Relaxed surfaces of NiPt3Zn4 (I4/mmm)

Miller indices refer to the conventional cell with roughly a = 4.0 Å, c = 13.8 Å. A slab's termination, or an adsorbate's site, needn't be the most stable one. Unless it was free, the lattice is the bulk crystal's, which may come from another functional.

A (114) slab (4 Ni, 12 Pt and 16 Zn atoms), relaxed in RPBE:
32
Lattice="5.7163 0 0 2.8582 9.0836 0 0 0 20.9395" pbc="T T F"
Zn 1.426 2.353 6.993
Zn 4.293 2.354 6.992
Zn 4.296 6.954 7.047
Zn 7.139 6.953 7.047
Pt 2.859 4.685 7.217
Pt 5.717 4.696 7.226
Pt 2.86 0.099 7.284
Ni 5.716 0.12 7.357
Pt 2.859 2.74 9.322
Pt 5.717 2.691 9.281
Pt 2.859 7.292 9.347
Ni 5.717 7.283 9.347
Zn 1.432 0.451 9.426
Zn 4.285 0.451 9.428
Zn 4.29 5.072 9.411
Zn 7.144 5.072 9.41
Zn 1.431 3.236 11.512
Zn 4.284 3.236 11.513
Zn 4.285 7.699 11.529
Zn 7.147 7.699 11.529
Pt 2.857 0.947 11.618
Ni 2.857 5.488 11.592
Pt 5.716 5.479 11.593
Pt 5.715 0.997 11.659
Ni 5.716 3.568 13.582
Pt 2.856 3.589 13.656
Pt 2.857 8.076 13.714
Pt 5.715 8.086 13.722
Zn 1.424 1.333 13.947
Zn 4.29 1.335 13.946
Zn 4.279 5.818 13.893
Zn 7.151 5.818 13.893

A (114) slab with H added as an adsorbate (1 H, 4 Ni, 12 Pt and 16 Zn atoms), relaxed in RPBE with the first 16 atoms held:
33
Lattice="5.7163 0 0 2.8582 9.0836 0 0 0 20.9395" pbc="T T F"
Zn 1.426 2.353 5.743
Zn 4.293 2.354 5.742
Zn 4.296 6.954 5.797
Zn 7.139 6.953 5.797
Pt 2.86 0.099 6.034
Pt 2.859 4.685 5.967
Pt 5.717 4.696 5.976
Ni 5.716 0.12 6.107
Pt 5.717 2.691 8.031
Pt 2.859 2.74 8.072
Pt 2.859 7.292 8.097
Ni 5.717 7.283 8.097
Zn 1.432 0.451 8.176
Zn 4.285 0.451 8.178
Zn 4.29 5.072 8.161
Zn 7.144 5.072 8.16
Zn 4.28 3.243 10.278
Zn 1.438 3.255 10.272
Ni 2.866 5.487 10.339
Pt 5.718 5.48 10.337
Zn 4.287 7.704 10.273
Zn 7.148 7.707 10.268
Pt 2.858 0.963 10.365
Pt 5.719 1.013 10.402
Ni 5.696 3.526 12.388
Pt 2.863 3.555 12.481
Pt 2.856 8.038 12.453
Pt 5.723 8.045 12.462
Zn 7.158 5.807 12.617
Zn 1.425 1.206 12.681
Zn 4.292 1.276 12.707
Zn 4.286 5.791 12.653
H 1.357 3.185 13.347

A (114) slab with H added as an adsorbate (1 H, 4 Ni, 12 Pt and 16 Zn atoms), relaxed in RPBE with the first 16 atoms held:
33
Lattice="5.7163 0 0 2.8582 9.0836 0 0 0 20.9395" pbc="T T F"
Zn 1.426 2.353 5.743
Zn 4.293 2.354 5.742
Zn 4.296 6.954 5.797
Zn 7.139 6.953 5.797
Pt 2.86 0.099 6.034
Pt 2.859 4.685 5.967
Pt 5.717 4.696 5.976
Ni 5.716 0.12 6.107
Pt 5.717 2.691 8.031
Pt 2.859 2.74 8.072
Pt 2.859 7.292 8.097
Ni 5.717 7.283 8.097
Zn 1.432 0.451 8.176
Zn 4.285 0.451 8.178
Zn 4.29 5.072 8.161
Zn 7.144 5.072 8.16
Zn 1.442 3.232 10.261
Zn 4.28 3.23 10.26
Ni 2.861 5.509 10.331
Pt 5.717 5.486 10.331
Zn 4.291 7.709 10.292
Zn 7.147 7.708 10.291
Pt 2.861 0.903 10.366
Pt 5.719 0.994 10.409
Ni 5.719 3.586 12.322
Pt 2.862 3.607 12.408
Pt 2.86 8.11 12.481
Zn 4.273 5.836 12.6
Zn 7.166 5.833 12.599
Pt 5.72 8.128 12.579
Zn 1.427 1.364 12.699
Zn 4.296 1.365 12.7
H 5.727 7.595 14.082
